Relaxed structures from a DFT study of a C vacancy near the interface of SiO2 on the polar faces of 4H-SiC

They can include metastable forms and reference structures, such as a clean host or a free molecule. Learned potentials proposed many of the starting structures, and made any amorphous part.

A periodic cell (C181H16O126Si240), relaxed in HSE06:
563
Lattice="10.6704 11.089 0 -11.524 11.089 0 -0.8096 0.6209 25.9901" pbc="T T T"
C 4.048 4.63 0.513
C 3.618 15.719 0.513
C 3.154 7.619 0.633
C 2.725 18.71 0.642
C 0.955 5.294 0.732
C -4.959 6.855 0.716
C 6.143 6.86 0.714
C -2.842 9.025 0.708
C 8.254 9.036 0.727
C -3.577 12.133 0.738
C -6.601 12.718 0.658
C 4.495 12.716 0.66
C 0.529 16.388 0.735
C 1.875 2.377 0.775
C -1.098 3.046 0.808
C -1.932 6.058 0.813
C 0.161 8.281 0.802
C -5.808 9.811 0.791
C 5.291 9.814 0.795
C -8.793 10.558 0.775
C 2.3 10.555 0.763
C -0.692 11.198 0.769
C 10.411 11.201 0.787
C 7.521 12.132 0.761
C 1.446 13.468 0.766
C -1.524 14.139 0.8
C -4.505 14.978 0.793
C 6.585 14.965 0.807
C -2.353 17.157 0.819
C -0.26 19.379 0.823
Si 2.739 5.847 1.177
Si -7.908 13.983 1.243
Si 3.187 13.983 1.239
Si 2.311 16.937 1.184
Si -6.237 8.081 1.344
Si 4.862 8.082 1.338
Si 1.873 8.811 1.339
Si -4.08 10.323 1.278
Si 7.012 10.328 1.304
Si -5.802 16.217 1.306
Si 5.292 16.211 1.309
Si 0.593 3.574 1.399
Si -2.378 4.31 1.407
Si -0.246 6.577 1.439
Si -3.26 7.315 1.356
Si -1.135 9.494 1.378
Si -7.076 11.039 1.373
Si 4.016 11.038 1.368
Si -10.077 11.748 1.397
Si 1.012 11.746 1.378
Si -4.941 13.263 1.362
Si 6.149 13.251 1.385
Si 0.167 14.667 1.394
Si -2.8 15.408 1.402
Si -3.686 18.411 1.364
Si 1.454 19.905 1.359
Si -1.559 20.589 1.398
Si -1.909 12.451 1.502
Si 9.192 12.45 1.521
Si -0.666 17.673 1.45
C 2.74 5.838 3.127
C 2.312 16.926 3.136
C -3.239 7.311 3.238
C -6.234 8.067 3.226
C 4.865 8.069 3.217
C 1.878 8.794 3.22
C -4.08 10.309 3.195
C 7.005 10.316 3.23
C -7.074 11.033 3.25
C 4.004 11.027 3.245
C -4.945 13.24 3.245
C -7.914 13.985 3.17
C 3.181 13.983 3.161
C -5.809 16.202 3.206
C 5.285 16.191 3.209
C -3.662 18.41 3.246
C 1.466 19.891 3.245
C 0.608 3.603 3.274
C -2.381 4.344 3.277
C -0.243 6.561 3.289
C -1.119 9.514 3.256
C -10.066 11.754 3.274
C 1.013 11.752 3.251
C -1.943 12.474 3.333
C 6.143 13.219 3.276
C 0.181 14.697 3.269
C -2.8 15.447 3.272
C -0.66 17.661 3.302
C -1.541 20.612 3.277
C 9.161 12.472 3.353
Si 2.331 4.122 3.826
Si 4.435 6.345 3.831
Si 1.476 7.059 3.841
Si -4.519 8.567 3.838
Si 3.578 9.292 3.845
Si 2.727 12.266 3.837
Si 1.906 15.206 3.83
Si 4.009 17.424 3.833
Si 0.2 1.891 3.933
Si -0.669 4.834 3.897
Si -3.675 5.586 3.862
Si -1.533 7.796 3.886
Si 6.574 8.571 3.851
Si -7.502 9.304 3.873
Si 0.596 10.019 3.868
Si -2.389 10.747 3.897
Si 8.705 10.749 3.922
Si -5.366 11.517 3.866
Si 5.689 11.501 3.918
Si -8.349 12.266 3.864
Si -0.24 12.984 3.912
Si -3.241 13.723 3.893
Si 7.851 13.709 3.911
Si -6.226 14.478 3.85
Si 4.865 14.467 3.859
Si -1.09 15.932 3.898
Si -4.098 16.686 3.863
Si 1.061 18.156 3.861
Si -1.955 18.893 3.9
Si 0.179 21.113 3.892
C 2.339 4.125 5.735
C 4.446 6.358 5.739
C 1.466 7.046 5.728
C -4.517 8.562 5.736
C 6.575 8.572 5.749
C 3.557 9.26 5.717
C 2.691 12.272 5.718
C -6.219 14.48 5.749
C 1.917 15.199 5.745
C 4.021 17.424 5.735
C 0.196 1.894 5.804
C -0.671 4.834 5.773
C -3.667 5.586 5.752
C -1.528 7.799 5.766
C -7.496 9.302 5.765
C 0.599 10.023 5.759
C -2.389 10.753 5.775
C 8.699 10.756 5.799
C -5.362 11.509 5.756
C -8.343 12.263 5.764
C -0.263 12.994 5.779
C -3.243 13.727 5.771
C 7.846 13.7 5.788
C 4.873 14.455 5.758
C -1.086 15.939 5.774
C -4.089 16.692 5.752
C 1.065 18.155 5.756
C -1.946 18.898 5.78
C 0.187 21.117 5.785
C 5.635 11.474 5.858
Si 0.638 3.627 6.383
Si -2.384 4.347 6.38
Si 2.756 5.846 6.379
Si -0.235 6.564 6.365
Si -3.244 7.32 6.362
Si -6.219 8.061 6.373
Si 4.866 8.096 6.377
Si 1.871 8.762 6.355
Si -1.105 9.526 6.388
Si -4.093 10.276 6.394
Si 6.985 10.28 6.429
Si -7.064 11.026 6.393
Si 3.817 10.962 6.434
Si -10.043 11.756 6.409
Si 1.005 11.767 6.37
Si -1.967 12.486 6.379
Si 9.149 12.482 6.398
Si -4.95 13.234 6.378
Si 6.131 13.206 6.41
Si 3.183 13.946 6.395
Si -7.915 13.985 6.389
Si 0.207 14.713 6.378
Si -2.803 15.454 6.373
Si -5.802 16.215 6.364
Si 5.294 16.187 6.367
Si 2.335 16.918 6.388
Si -0.646 17.667 6.375
Si -3.668 18.425 6.37
Si 1.478 19.881 6.395
Si -1.523 20.623 6.41
C -0.215 6.58 8.239
C -3.238 7.329 8.236
C 1.882 8.769 8.237
C -1.958 12.484 8.249
C -2.788 15.455 8.249
C -5.799 16.248 8.246
C 5.307 16.184 8.25
C -0.631 17.669 8.249
C -3.658 18.442 8.244
C -1.482 1.402 8.267
C 0.662 3.639 8.259
C -2.355 4.359 8.256
C 2.772 5.864 8.274
C -6.206 8.057 8.266
C 4.87 8.205 8.278
C -9.176 8.785 8.283
C -1.097 9.534 8.268
C -4.087 10.284 8.283
C 7.065 10.306 8.312
C -7.056 11.024 8.287
C -10.027 11.76 8.297
C 1.011 11.772 8.251
C -4.946 13.234 8.258
C 6.206 13.219 8.284
C 3.243 13.847 8.299
C -7.902 13.987 8.286
C 0.233 14.708 8.253
C 2.351 16.89 8.284
C -1.494 20.628 8.292
Si 2.344 10.53 8.68
Si -1.93 6.116 8.823
Si -1.476 14.194 8.842
Si -4.531 14.972 8.833
Si -2.358 17.212 8.826
Si -1.035 3.117 8.855
Si 1.066 5.36 8.906
Si -4.932 6.823 8.89
Si 6.158 6.901 8.894
Si -7.895 7.544 8.918
Si 3.197 7.6 8.904
Si 0.188 8.302 8.885
Si -2.805 9.046 8.896
Si -5.786 9.782 8.921
Si -8.752 10.518 8.918
Si -11.737 11.27 8.916
Si -0.677 11.263 8.892
Si -3.655 12.016 8.91
Si 7.504 12.025 8.934
Si -6.637 12.748 8.939
Si -9.6 13.497 8.926
Si 1.502 13.468 8.913
Si 6.585 14.95 8.851
Si 3.633 15.635 8.924
Si -7.483 15.715 8.915
Si 0.635 16.425 8.909
Si -0.215 19.387 8.905
Si -3.203 20.144 8.92
Si 5.367 9.974 9.025
Si 4.604 12.614 9.047
C -1.023 3.102 10.714
C -1.917 6.129 10.67
C 2.406 10.549 10.672
C -1.458 14.184 10.7
C -4.53 14.946 10.681
C 6.581 14.945 10.698
C -2.35 17.216 10.672
C 1.07 5.353 10.812
C -4.919 6.83 10.785
C -7.89 7.563 10.82
C 3.218 7.578 10.804
C 0.214 8.308 10.769
C -2.791 9.049 10.788
C -5.777 9.785 10.823
C -8.754 10.525 10.804
C -11.744 11.279 10.806
C -0.648 11.276 10.778
C -3.635 12.016 10.817
C 7.482 12.022 10.845
C -9.599 13.505 10.829
C 1.504 13.504 10.814
C -7.471 15.707 10.818
C 3.63 15.691 10.825
C 0.638 16.43 10.815
C -5.344 17.936 10.786
C -0.216 19.385 10.793
C -3.203 20.141 10.811
C 5.356 9.793 10.891
C -6.632 12.744 10.866
C 4.499 12.758 10.937
Si -2.342 4.364 11.098
Si -2.778 15.447 11.085
Si 1.086 11.762 11.349
Si -5.309 5.094 11.394
Si 2.783 5.856 11.443
Si -0.237 6.575 11.386
Si -3.202 7.303 11.383
Si -9.184 8.799 11.417
Si 1.933 8.827 11.357
Si -1.069 9.548 11.378
Si -4.066 10.284 11.433
Si -10.032 11.77 11.41
Si -1.921 12.515 11.439
Si -4.905 13.26 11.445
Si 0.193 14.709 11.445
Si -5.739 16.193 11.383
Si 2.352 16.928 11.449
Si -0.67 17.651 11.395
Si -3.625 18.396 11.392
Si -1.487 20.636 11.403
Si -1.481 1.435 11.466
Si 0.624 3.632 11.455
Si -6.184 8.06 11.463
Si 4.922 8.069 11.474
Si 7.061 10.291 11.474
Si -7.062 11.001 11.479
Si 4.054 11.009 11.49
Si 6.22 13.269 11.488
Si -7.907 13.999 11.498
Si 3.193 13.994 11.511
C -2.336 4.344 12.821
C -2.769 15.429 12.807
C 1.906 8.818 13.242
C -1.064 9.562 13.245
C 1.079 11.763 13.22
C -5.262 5.085 13.273
C 2.804 5.87 13.346
C -0.264 6.543 13.284
C -3.179 7.274 13.275
C -9.202 8.798 13.29
C -4.063 10.283 13.32
C -10.027 11.773 13.265
C -5.689 16.177 13.263
C -0.696 17.62 13.294
C -3.605 18.361 13.285
C -1.486 20.651 13.271
C -1.489 1.461 13.441
C 0.584 3.635 13.405
C -6.163 8.057 13.403
C 4.937 8.06 13.412
C 7.049 10.29 13.353
C -7.062 10.984 13.401
C 4.034 10.984 13.407
C -1.925 12.54 13.41
C -4.887 13.271 13.375
C 6.226 13.276 13.411
C 0.154 14.713 13.395
C 2.373 16.947 13.353
C -7.925 14.019 13.459
C 3.17 14.016 13.469
Si -0.879 4.806 13.841
Si -3.439 5.444 13.792
Si -1.483 7.822 13.833
Si 0.639 10.051 13.848
Si -1.313 15.879 13.835
Si -3.868 16.526 13.786
Si -1.909 18.905 13.847
Si -2.712 2.892 13.89
Si -6.528 6.301 13.92
Si 4.572 6.304 13.919
Si 1.445 7.094 13.861
Si -10.458 10.051 13.883
Si -2.351 10.776 13.915
Si 8.757 10.782 13.946
Si -3.15 13.97 13.862
Si 1.011 18.162 13.888
Si 0.249 1.883 13.995
Si 2.264 4.209 14.033
Si -4.418 8.53 13.952
Si 6.684 8.53 13.968
Si -7.527 9.218 14.032
Si 3.57 9.223 14.024
Si -5.339 11.523 13.96
Si 5.761 11.524 13.977
Si -8.344 12.243 13.961
Si 2.749 12.239 13.954
Si -0.182 12.956 13.959
Si -6.158 14.51 13.954
Si 4.939 14.51 13.969
Si 1.831 15.287 14.039
C -2.347 4.425 15.136
C -2.785 15.492 15.123
H 1.293 7.194 15.308
H 0.851 18.233 15.335
O -6.3 6.167 15.55
O 4.804 6.162 15.547
O -1.54 7.95 15.462
O -10.407 10.221 15.526
O 0.689 10.21 15.494
O -2.344 10.514 15.545
O -1.965 19.032 15.477
O 2 4.498 15.647
O -4.089 8.565 15.581
O 7.014 8.563 15.597
O -7.762 8.94 15.648
O 3.322 8.94 15.638
O 8.766 10.513 15.574
O -5.449 11.54 15.576
O 5.633 11.529 15.591
O -8.554 12.123 15.591
O 2.53 12.118 15.581
O 0.009 12.733 15.619
O -5.997 14.722 15.585
O 5.096 14.727 15.598
O 0.448 1.667 15.654
O 1.562 15.58 15.653
Si -2.593 9.005 16.113
Si -3.014 20.091 16.13
H -2.361 4.471 16.221
Si -9.978 11.639 16.217
Si 1.106 11.625 16.197
H -2.801 15.53 16.209
Si -6.332 16.003 16.514
Si 4.758 16.011 16.521
H -0.695 1.77 17.09
Si 2.405 5.141 17.086
O 2.446 6.755 17.077
Si -8.023 8.248 17.108
Si 3.074 8.252 17.1
Si -5.304 11.844 17.141
H -1.134 12.857 17.071
Si 1.97 16.228 17.089
O 2.014 17.842 17.086
Si 5.791 11.845 17.151
O -4.073 12.867 17.324
O 7.023 12.869 17.325
O -7.642 15.661 17.395
O 3.449 15.664 17.399
O -4.833 5.286 17.66
O -2.336 8.944 17.681
O -6.636 12.558 17.738
O 4.458 12.561 17.745
O -5.253 16.366 17.653
O -2.759 20.031 17.697
O -6.569 8.192 17.796
O 4.53 8.202 17.785
O -9.867 11.496 17.818
O 1.214 11.485 17.799
O -1.08 1.553 17.947
O -5.036 10.411 17.857
O 6.067 10.417 17.874
O -1.504 12.643 17.935
O -9.023 9.098 18.055
O 2.074 9.096 18.052
O 1.511 4.596 18.318
O 1.077 15.682 18.322
Si -2.915 13.247 18.382
Si 8.18 13.25 18.385
O -2.387 3.782 18.511
O -2.812 14.868 18.514
Si -5.522 9.075 18.635
Si 5.573 9.076 18.639
O -2.153 6.48 18.707
O -2.582 17.567 18.713
Si -2.708 7.989 18.925
Si -9.622 10.319 18.933
Si 1.473 10.32 18.925
Si -3.137 19.075 18.937
O -4.317 8.078 19.03
O -4.748 19.165 19.037
Si -6.977 13.309 19.136
Si 4.119 13.313 19.142
Si -5.652 16.128 19.246
Si -5.227 5.045 19.253
O -8.537 13.7 19.269
O 2.558 13.7 19.274
O -6.049 14.576 19.414
O 5.045 14.582 19.419
Si -2.408 5.076 19.486
Si -2.836 16.162 19.488
Si 1.883 3.717 19.642
Si 1.452 14.805 19.646
H -6.274 5.944 19.728
O 0.069 10.023 19.657
H -6.701 17.028 19.714
O -0.36 21.109 19.656
O -3.343 12.543 19.775
O 7.747 12.551 19.78
O -6.23 9.561 19.988
O 4.858 9.557 19.99
O -3.882 5.233 20.134
O 2.511 10.665 20.142
O -4.312 16.318 20.133
O 0.526 3.015 20.177
O -8.587 10.654 20.154
O 0.097 14.101 20.182
O -2.05 8.597 20.253
O -6.571 12.254 20.278
O 4.529 12.257 20.283
O -2.479 19.68 20.266
O -1.318 4.851 20.648
Si -7.041 10.767 20.665
Si 4.055 10.77 20.664
O -1.747 15.94 20.652
Si -1.007 9.687 20.813
Si -1.435 20.777 20.815
O 2.433 4.66 20.87
O 2.002 15.751 20.872
Si -0.515 3.597 21.287
O -1.852 10.973 21.313
O 9.244 10.974 21.31
Si -2.851 12.249 21.278
Si 8.246 12.252 21.28
Si -0.944 14.686 21.29
O -1.551 2.456 21.733
O -1.983 13.545 21.732
O 1.046 6.69 21.763
O 0.619 17.783 21.767
O -0.247 9.004 22.07
O -0.668 20.101 22.072
Si 1.654 5.242 22.173
O -6.583 10.684 22.216
O 4.514 10.686 22.216
O -4.178 12.025 22.202
O 6.921 12.026 22.206
Si 1.223 16.333 22.175
O 0.416 4.21 22.483
O -0.015 15.301 22.486
Si 0.186 7.625 22.764
Si -0.24 18.721 22.767
Si -5.478 11.531 23.062
Si 5.62 11.531 23.063
O -1.133 6.781 23.224
O -1.561 17.88 23.225
O 2.532 5.494 23.508
O 2.102 16.583 23.51
O -6.309 12.659 23.837
O 4.793 12.662 23.837
O 1.137 7.909 24.049
O -2.28 4.451 24.131
O -2.704 15.553 24.128
O 0.708 19.003 24.054
O -7.415 14.786 24.243
O 3.68 14.786 24.246
O -1.364 2.024 24.343
O -6.032 5.99 24.329
O -7.179 8.18 24.291
O -4.44 8.246 24.304
O 3.924 8.184 24.286
O 2.362 10.11 24.343
O -4.941 10.654 24.295
O 6.157 10.656 24.298
O -0.014 11.257 24.344
O -1.786 13.121 24.333
O -6.457 17.082 24.328
O -4.861 19.34 24.313
O -8.733 10.112 24.355
O -2.399 10.373 24.354
O -11.112 11.253 24.359
O -8.905 12.666 24.384
O 2.197 12.665 24.38
O -2.824 21.461 24.372
Si -1.52 5.867 24.492
Si -1.944 16.968 24.494
Si -7.852 16.26 24.617
Si 3.242 16.261 24.618
Si -5.795 7.511 24.84
Si 5.305 7.514 24.84
Si -8.673 8.559 24.784
Si 2.427 8.558 24.775
Si -3.798 9.673 24.846
Si -7.452 13.288 24.762
Si 3.648 13.288 24.763
Si 7.298 9.679 24.86
Si -9.611 11.321 24.924
Si 1.486 11.32 24.913
Si -1.481 11.628 24.899
Si 9.618 11.626 24.916
Si -2.319 3.115 25.078
Si -2.742 14.212 25.067
O -0.113 5.657 25.312
O -0.538 16.757 25.314
O -2.561 6.751 25.371
O -4.094 13.236 25.355
O 7.001 13.228 25.375
O -2.98 17.855 25.378
H 0.982 3.004 25.671
H -0.675 8.854 25.699
H -6.65 10.441 25.689
H 4.465 10.45 25.692
H 0.555 14.103 25.662
H -5.285 15.588 25.689
H 5.801 15.559 25.703
H -1.091 19.957 25.719
